Relaxed point defects in BeSiN2 (Pca21)

Each is one defect in a periodic cell, named by the atoms that it adds and removes. Nearby atoms may have rearranged, and its site needn't be the most stable one. Unless it was free, the lattice is the bulk crystal's, which may come from another functional.

One interstitial F atom (Be32FN64Si32, charge +1), loosely relaxed in r2SCAN:
129
Lattice="0 5.7346 -9.3523 0 5.7346 9.3523 9.9361 5.7346 0" pbc="T T T"
Si 8.581 12.105 -7.036
N 0.25 6.35 -6.47
N 7.746 10.681 -6.453
F 2.248 7.406 -6.443
N 4.026 8.321 -6.347
N 5.37 9.126 -6.305
Si 0.402 3.582 -4.694
Be 2.909 5.04 -4.71
Be 0.408 6.443 -4.706
Be 5.435 6.411 -4.682
Si 7.871 7.857 -4.674
Si 3.019 7.984 -4.693
Be 7.86 10.731 -4.668
Si 5.404 9.304 -4.532
N 1.321 7.924 -4.17
N 1.229 5.005 -4.11
N 3.74 6.5 -4.13
N 6.237 7.871 -4.067
N 8.697 9.287 -4.119
N 6.212 10.738 -4.053
N 8.68 12.187 -4.089
N 3.76 9.382 -4.008
Be 3.708 3.59 -2.354
Si 1.23 5.02 -2.367
Si 3.721 6.464 -2.371
Be 1.259 7.889 -2.365
Be 8.682 9.306 -2.35
Be 6.212 7.858 -2.313
Be 3.716 9.349 -2.281
Si 6.211 10.764 -2.3
Si 8.693 12.177 -2.344
Be 6.203 13.611 -2.34
Be 8.692 15.032 -2.347
N 2.026 3.591 -1.777
N 4.553 5.043 -1.807
N 2.08 6.43 -1.804
N 7.039 6.405 -1.773
N 9.48 7.844 -1.768
N 4.531 7.871 -1.75
N 9.526 10.756 -1.789
N 7.054 12.172 -1.76
N 9.514 13.59 -1.762
N 2.049 9.337 -1.742
N 7.013 9.325 -1.749
N 4.568 10.797 -1.741
Be 4.513 5.041 -0.062
Si 2.014 3.577 -0.048
Be 7 6.425 -0.02
Be 2.05 6.452 -0.03
Si 9.478 7.847 -0.036
Si 4.545 7.887 -0.012
Si 2.07 9.318 -0.001
Si 7.031 9.291 -0.013
Be 9.493 10.736 -0.026
Be 4.547 10.76 0.016
Be 2.053 12.176 0.003
Be 7.033 12.164 0
Si 4.555 13.635 -0.012
Si 9.53 13.603 -0.015
Si 7.041 15.029 -0.009
Be 9.507 16.465 -0.014
N 1.18 2.154 0.548
N 3.669 3.6 0.501
N 1.224 4.995 0.571
N 6.163 4.954 0.588
N 8.651 6.428 0.572
N 3.715 6.473 0.581
N 1.231 7.895 0.561
N 6.184 7.875 0.562
N 3.714 9.307 0.567
N 8.668 9.269 0.554
N 1.247 10.735 0.589
N 6.224 10.705 0.591
N 3.735 12.245 0.622
N 8.699 12.186 0.587
N 6.19 13.627 0.587
N 8.678 15.016 0.563
Be 3.575 3.812 2.127
Be 0.892 2.092 2.246
Si 1.197 5.017 2.312
Si 6.125 4.966 2.316
Si 3.688 6.486 2.323
Be 6.19 7.846 2.332
Be 1.233 7.886 2.331
Be 3.729 9.343 2.338
Be 8.672 9.283 2.321
Si 6.257 10.662 2.332
Si 1.245 10.755 2.333
Si 8.701 12.148 2.332
Be 6.308 13.491 2.339
Be 8.692 15.012 2.33
Si 3.88 12.241 2.351
N 0.408 3.584 2.906
N 2.841 5.071 2.885
N 0.398 6.426 2.896
N 5.32 6.37 2.905
N 7.839 7.821 2.918
N 2.901 7.89 2.927
N 0.434 9.328 2.918
N 5.399 9.281 2.925
N 7.89 10.712 2.89
N 2.924 10.824 2.888
N 5.497 12.066 2.912
N 7.904 13.565 2.933
Si 0.415 3.576 4.661
Be 2.897 5.052 4.694
Be 0.414 6.442 4.668
Be 5.368 6.436 4.686
Si 2.877 7.897 4.673
Si 7.847 7.858 4.666
Si 5.369 9.297 4.67
Be 7.882 10.717 4.664
N 1.236 7.898 5.235
N 6.206 7.879 5.243
N 3.725 9.311 5.234
N 8.709 9.268 5.231
N 1.227 5.001 5.26
N 3.705 6.482 5.273
N 6.211 10.702 5.265
N 8.682 12.172 5.262
Si 1.237 5.014 7.011
Si 3.717 6.461 7.022
Be 1.218 7.872 6.997
Si 6.204 10.732 7.004
Si 8.681 12.153 7.004
N 2.074 6.432 7.581
N 4.53 7.881 7.605
N 7.015 9.319 7.606
N 9.529 10.749 7.572

One interstitial F atom (Be32FN64Si32, atomic moments summing to 0.7 μB), loosely relaxed in r2SCAN:
129
Lattice="0 5.7346 -9.3523 0 5.7346 9.3523 9.9361 5.7346 0" pbc="T T T"
Si 3.717 6.465 -7.002
Be 1.238 7.859 -7.013
Be 3.743 9.321 -7.023
N 0.302 6.344 -6.566
N 7.829 10.751 -6.468
N 2.948 7.923 -6.437
N 5.406 9.331 -6.43
F 1.637 6.758 -4.89
Be 0.269 6.098 -4.834
Si 0.387 3.476 -4.684
Be 2.885 5.017 -4.677
Be 5.391 6.452 -4.672
Si 2.916 7.918 -4.661
Si 7.839 7.862 -4.69
Si 5.395 9.329 -4.687
Be 7.857 10.729 -4.697
N 3.786 6.489 -4.06
N 6.217 7.904 -4.113
N 3.782 9.341 -4.104
N 8.682 9.269 -4.125
N 6.226 10.742 -4.088
N 8.717 12.199 -4.097
N 1.179 4.814 -4.042
N 1.406 8.398 -3.818
Si 1.233 4.979 -2.335
Si 3.741 6.452 -2.34
Be 6.205 7.887 -2.345
Be 3.755 9.34 -2.333
Be 8.689 9.31 -2.348
Si 6.228 10.759 -2.34
Si 3.744 12.191 -2.335
Si 8.718 12.182 -2.337
Be 6.222 13.62 -2.344
Be 1.26 7.933 -2.226
N 4.571 5.031 -1.772
N 2.077 6.421 -1.803
N 7.047 6.434 -1.794
N 9.513 7.864 -1.761
N 7.028 9.334 -1.751
N 4.59 10.782 -1.768
N 9.531 10.761 -1.766
N 7.072 12.174 -1.784
N 2.065 3.583 -1.732
N 4.54 7.875 -1.737
N 2.099 9.389 -1.705
N 9.512 13.606 -1.738
Si 2.089 3.571 0.004
Be 4.551 5.015 -0.015
Be 2.072 6.438 -0.014
Be 7.021 6.45 -0.038
Si 4.568 7.887 0
Si 9.53 7.877 -0.018
Si 2.102 9.326 0.014
Si 7.051 9.318 -0.007
Be 9.522 10.746 -0.005
Be 4.562 10.758 0.001
Be 2.078 12.182 0.003
Be 7.045 12.184 -0.01
Si 4.571 13.617 -0.002
Si 9.536 13.616 0.003
Si 7.051 15.052 -0.009
Be 9.518 16.481 -0.024
N 8.672 6.463 0.535
N 1.231 2.159 0.573
N 3.731 3.568 0.562
N 1.26 4.988 0.593
N 6.219 4.998 0.579
N 3.739 6.468 0.587
N 1.25 7.897 0.557
N 6.208 7.902 0.562
N 3.736 9.302 0.585
N 8.694 9.294 0.564
N 1.255 10.723 0.578
N 6.231 10.736 0.59
N 3.742 12.206 0.599
N 8.714 12.198 0.59
N 6.214 13.634 0.563
N 8.692 15.033 0.564
Si 1.253 5.01 2.336
Si 6.193 5.01 2.323
Si 8.633 6.423 2.268
Si 3.726 6.451 2.333
Be 1.249 7.862 2.33
Be 6.205 7.885 2.332
Be 3.731 9.322 2.345
Be 8.692 9.305 2.33
Si 1.223 10.71 2.309
Si 6.205 10.751 2.336
Si 8.693 12.171 2.333
Be 6.211 13.61 2.332
Be 8.688 15.034 2.33
N 2.891 5.038 2.901
N 0.4 6.417 2.895
N 5.368 6.431 2.894
N 2.916 7.865 2.928
N 7.876 7.853 2.907
N 0.421 9.286 2.921
N 5.396 9.333 2.928
N 2.865 10.772 2.899
N 7.852 10.758 2.896
N 5.369 12.164 2.901
N 7.877 13.585 2.921
N 0.432 3.591 2.952
Si 7.871 7.878 4.649
Si 0.366 3.724 4.679
Be 2.931 5.038 4.674
Be 0.419 6.462 4.666
Be 5.4 6.451 4.668
Si 2.895 7.873 4.673
Si 5.375 9.313 4.67
Be 7.845 10.753 4.664
N 1.255 7.839 5.24
N 6.234 7.897 5.234
N 3.735 9.291 5.244
N 8.683 9.309 5.235
N 1.239 5.093 5.278
N 3.739 6.473 5.272
N 6.2 10.727 5.264
N 8.676 12.191 5.257
Si 1.262 5.048 7.03
Be 1.253 7.876 7.015
Be 3.73 9.316 7.017
Be 8.694 9.318 7.014
Si 6.209 10.751 7.007
Si 8.695 12.182 7.004
N 2.104 6.453 7.592
N 4.556 7.871 7.607
N 7.03 9.338 7.601
N 9.544 10.767 7.566

One interstitial F atom (Be80FN160Si80, charge -1), loosely relaxed in r2SCAN:
321
Lattice="-9.9361 5.7346 9.3523 -9.9361 5.7346 -9.3523 -4.9681 -11.4693 9.3523" pbc="T T T"
Be -11.176 3.584 -7.005
Si -8.696 5.007 -7.036
Si -11.212 6.447 -7.049
N -12.032 5.033 -6.455
N -9.509 3.591 -6.411
Si -12.036 2.136 -4.676
Si -7.053 2.149 -4.676
Si -9.557 3.536 -4.656
Be -12.002 5.017 -4.678
N -11.2 0.726 -4.078
N -8.696 2.122 -4.105
N -11.205 3.543 -4.103
N -6.206 3.559 -4.101
N -13.679 5.002 -4.076
N -8.789 4.855 -3.959
Si -13.664 -0.715 -2.336
Si -8.693 -0.718 -2.333
Si -11.178 0.715 -2.332
Si -6.209 0.714 -2.334
Be -13.669 2.149 -2.331
Be -8.691 2.143 -2.329
Be -3.729 2.152 -2.337
Be -11.188 3.584 -2.329
Be -6.214 3.584 -2.326
Si -13.663 5.021 -2.331
Si -8.71 4.99 -2.282
Si -16.147 6.449 -2.336
Si -11.176 6.449 -2.327
Be -13.662 7.882 -2.339
Be -16.147 9.317 -2.339
N -10.336 -0.699 -1.775
N -12.824 0.698 -1.771
N -7.85 0.691 -1.767
N -15.307 5.036 -1.77
N -12.825 6.434 -1.768
N -15.331 7.863 -1.754
N -12.853 -2.131 -1.748
N -15.338 2.133 -1.739
N -10.368 2.131 -1.74
N -5.396 2.128 -1.741
N -12.86 3.599 -1.739
N -7.875 3.58 -1.708
N -10.36 5.034 -1.731
Si -15.311 -3.589 -0.008
Si -10.337 -3.581 -0.012
Si -12.818 -2.149 -0.003
Si -7.854 -2.149 0.002
Be -15.318 -0.717 0.002
Be -10.35 -0.713 -0.005
Be -5.384 -0.717 -0.002
Be -12.835 0.714 0.002
Be -7.866 0.713 0.002
Be -2.908 0.717 -0.018
Si -15.306 2.149 0.003
Si -10.338 2.148 0.003
Si -5.371 2.148 0.002
Si -12.823 3.583 0.003
Si -7.848 3.574 0.023
Be -15.319 5.018 -0.001
Be -10.361 5.019 0.014
Be -17.801 6.451 -0.001
Be -12.835 6.45 0
Si -15.301 7.876 -0.013
Si -17.787 9.316 -0.014
N -11.171 -2.158 0.546
N -16.141 9.289 0.537
N -13.667 -3.565 0.555
N -8.697 -3.564 0.566
N -16.146 -2.17 0.57
N -6.212 -2.167 0.571
N -13.645 -0.735 0.596
N -8.677 -0.733 0.596
N -3.716 -0.733 0.595
N -16.129 0.734 0.6
N -11.162 0.734 0.598
N -6.194 0.732 0.598
N -13.664 2.166 0.573
N -8.7 2.161 0.584
N -16.145 3.566 0.574
N -11.183 3.561 0.579
N -6.206 3.562 0.587
N -13.646 4.999 0.598
N -8.678 4.996 0.603
N -16.127 6.465 0.594
N -18.63 7.903 0.568
N -18.624 10.727 0.566
Si -11.171 -5.015 2.318
Be -13.658 -3.579 2.325
Be -8.692 -3.583 2.346
Be -3.725 -3.584 2.344
Be -16.139 -2.155 2.347
Be -6.209 -2.151 2.344
Be -11.157 -2.146 2.326
Si -13.656 -0.717 2.345
Si -8.689 -0.714 2.344
Si -3.735 -0.72 2.341
Si -16.143 0.716 2.346
Si -11.176 0.716 2.345
Si -6.209 0.716 2.344
Be -13.658 2.15 2.345
Be -8.692 2.147 2.349
Be -18.623 2.151 2.346
Be -16.142 3.584 2.344
Be -11.176 3.583 2.346
Si -18.629 5.019 2.344
Si -13.66 5.02 2.343
Si -16.145 6.448 2.34
Si -11.177 6.451 2.348
Be -18.625 7.886 2.345
Be -16.13 9.307 2.304
N -11.973 -6.504 2.787
N -14.564 -5.046 2.809
N -9.525 -5.034 2.901
N -16.967 -3.602 2.929
N -7.016 -3.599 2.935
N -2.058 -3.608 2.934
N -11.927 -3.535 2.883
N -14.475 -2.122 2.948
N -9.489 -2.127 2.936
N -4.542 -2.136 2.935
N -16.985 -0.697 2.908
N -12.015 -0.692 2.905
N -7.046 -0.697 2.907
N -14.499 0.702 2.905
N -9.532 0.7 2.908
N -4.567 0.7 2.905
N -16.954 2.134 2.935
N -11.987 2.135 2.935
N -7.02 2.132 2.937
N -19.439 3.6 2.934
N -14.471 3.603 2.934
N -9.505 3.601 2.936
N -16.984 5.033 2.906
N -12.017 5.035 2.908
N -19.471 6.429 2.907
N -14.501 6.433 2.905
N -16.954 7.86 2.931
F -12.883 -5.072 4.213
Si -9.536 -7.882 4.676
Be -7.034 -6.452 4.677
Be -12.013 -6.414 4.687
Be -14.452 -5.011 4.687
Be -9.487 -5.01 4.704
Be -4.56 -5.021 4.677
Si -16.978 -3.586 4.676
Si -12.037 -3.623 4.679
Si -7.043 -3.579 4.679
Si -19.468 -2.15 4.679
Si -14.512 -2.103 4.702
Si -9.541 -2.15 4.681
Si -4.564 -2.148 4.678
Be -16.98 -0.712 4.678
Be -12.001 -0.719 4.681
Be -7.038 -0.715 4.678
Be -19.457 0.715 4.675
Be -14.485 0.733 4.679
Be -9.519 0.715 4.679
Be -4.55 0.717 4.676
Si -7.049 2.149 4.679
Si -16.985 2.15 4.677
Si -12.016 2.15 4.679
Si -19.471 3.58 4.676
Si -14.502 3.589 4.677
Si -9.533 3.586 4.677
Be -21.942 5.016 4.676
Be -16.971 5.018 4.677
Be -12.004 5.02 4.675
Be -19.457 6.433 4.677
Be -14.488 6.452 4.677
N -18.626 -3.566 5.244
N -3.738 -3.574 5.249
N -11.177 -2.165 5.249
N -6.202 -2.164 5.25
N -16.166 -2.149 5.246
N -18.627 2.166 5.245
N -13.658 2.18 5.248
N -8.691 2.17 5.246
N -21.113 3.565 5.245
N -16.143 3.566 5.248
N -11.175 3.569 5.246
N -6.207 3.567 5.244
N -8.689 -6.482 5.278
N -3.743 -6.469 5.271
N -16.167 -5.003 5.281
N -6.225 -5 5.276
N -8.669 -3.547 5.254
N -18.65 -0.73 5.272
N -13.681 -0.682 5.277
N -8.708 -0.73 5.274
N -21.13 0.734 5.269
N -16.162 0.739 5.275
N -11.189 0.741 5.277
N -6.226 0.733 5.272
N -18.644 4.99 5.274
N -13.677 5.002 5.272
N -8.709 5.003 5.268
N -16.159 6.465 5.272
N -11.037 -4.962 5.356
N -13.688 -3.422 5.36
Be -6.212 -7.886 7.017
Si -8.695 -6.455 7.023
Si -11.152 -5.016 7.048
Si -6.212 -5.019 7.021
Be -13.67 -3.553 7.041
Be -8.697 -3.579 7.025
Be -16.151 -2.149 7.019
Be -11.178 -2.149 7.016
Be -6.212 -2.149 7.021
Si -18.631 -0.716 7.017
Si -13.657 -0.705 7.022
Si -8.694 -0.713 7.019
Si -21.114 0.716 7.014
Si -16.147 0.716 7.02
Si -11.177 0.72 7.022
Be -18.632 2.15 7.016
Be -13.663 2.155 7.02
Be -8.696 2.152 7.015
Be -21.118 3.585 7.016
Be -16.148 3.583 7.02
Be -11.179 3.585 7.016
Si -13.663 5.018 7.017
Si -8.693 5.019 7.013
Si -11.179 6.451 7.015
N -5.398 -9.335 7.601
N -7.877 -7.871 7.612
N -10.329 -6.446 7.61
N -5.371 -6.434 7.582
N -12.815 -5.047 7.589
N -7.854 -5.038 7.586
N -15.349 -3.598 7.625
N -10.358 -3.587 7.641
N -17.823 -2.132 7.609
N -12.841 -2.11 7.633
N -7.879 -2.128 7.614
N -20.275 -0.699 7.571
N -15.304 -0.695 7.584
N -10.334 -0.691 7.587
N -22.759 0.701 7.57
N -17.792 0.699 7.58
N -12.82 0.712 7.589
N -7.853 0.702 7.581
N -20.301 2.136 7.597
N -15.335 2.133 7.611
N -10.364 2.137 7.611
N -17.819 3.599 7.61
N -12.849 3.604 7.609
N -7.882 3.6 7.596
N -15.306 5.033 7.581
N -10.339 5.035 7.568
N -12.826 6.434 7.571
Be -20.286 -0.716 9.34
Be -22.771 0.713 9.339
Be -10.356 5.019 9.335
Si -7.852 -7.887 9.355
Be -10.345 -6.456 9.362
Be -12.833 -5.018 9.353
Be -7.867 -5.019 9.356
Si -15.309 -3.582 9.361
Si -10.334 -3.576 9.371
Si -17.792 -2.149 9.351
Si -12.818 -2.141 9.365
Si -7.851 -2.147 9.356
Be -15.32 -0.715 9.355
Be -10.349 -0.713 9.355
Be -17.806 0.715 9.352
Be -12.834 0.72 9.356
Si -15.308 2.15 9.355
Si -10.337 2.152 9.355
Si -12.824 3.587 9.353
N -6.223 -10.736 9.911
N -8.698 -9.302 9.922
N -18.63 -3.568 9.92
N -13.664 -3.562 9.927
N -8.689 -3.563 9.934
N -16.152 -2.165 9.929
N -11.178 -2.161 9.941
N -18.614 -0.735 9.949
N -21.093 0.737 9.921
N -13.666 2.172 9.925
N -11.183 3.567 9.922
N -8.672 -6.471 9.954
N -16.132 -4.998 9.958
N -11.157 -4.999 9.956
N -13.648 -0.727 9.957
N -8.675 -0.733 9.952
N -16.132 0.735 9.951
N -11.161 0.737 9.951
Be -8.692 -9.316 11.696
Be -11.171 -7.887 11.701
Si -13.661 -6.45 11.698
Si -8.69 -6.45 11.698
Si -11.176 -5.02 11.698
Be -18.626 -3.584 11.694
Be -13.658 -3.583 11.695
Be -16.145 -2.148 11.697
Be -11.175 -2.149 11.701
Si -18.631 -0.714 11.697
Si -13.662 -0.713 11.7
Si -16.146 0.717 11.698
Si -11.177 0.714 11.696
N -9.504 -7.866 12.288
N -12.017 -6.435 12.26
N -14.501 -5.035 12.259
N -9.532 -5.036 12.259
N -16.955 -3.601 12.287
N -11.988 -3.603 12.285
N -19.43 -2.14 12.283
N -14.472 -2.133 12.286
N -16.983 -0.699 12.258
N -12.018 -0.7 12.261
N -14.503 0.7 12.26
Be -12.004 -6.45 14.026
Be -14.488 -5.017 14.026
Si -16.987 -3.584 14.029
Si -12.017 -3.586 14.026
Si -14.501 -2.151 14.028
N -16.161 -5.001 14.622
N -18.627 -3.568 14.598
N -13.658 -3.566 14.596
N -16.14 -2.17 14.598
Be -13.665 -3.582 16.367
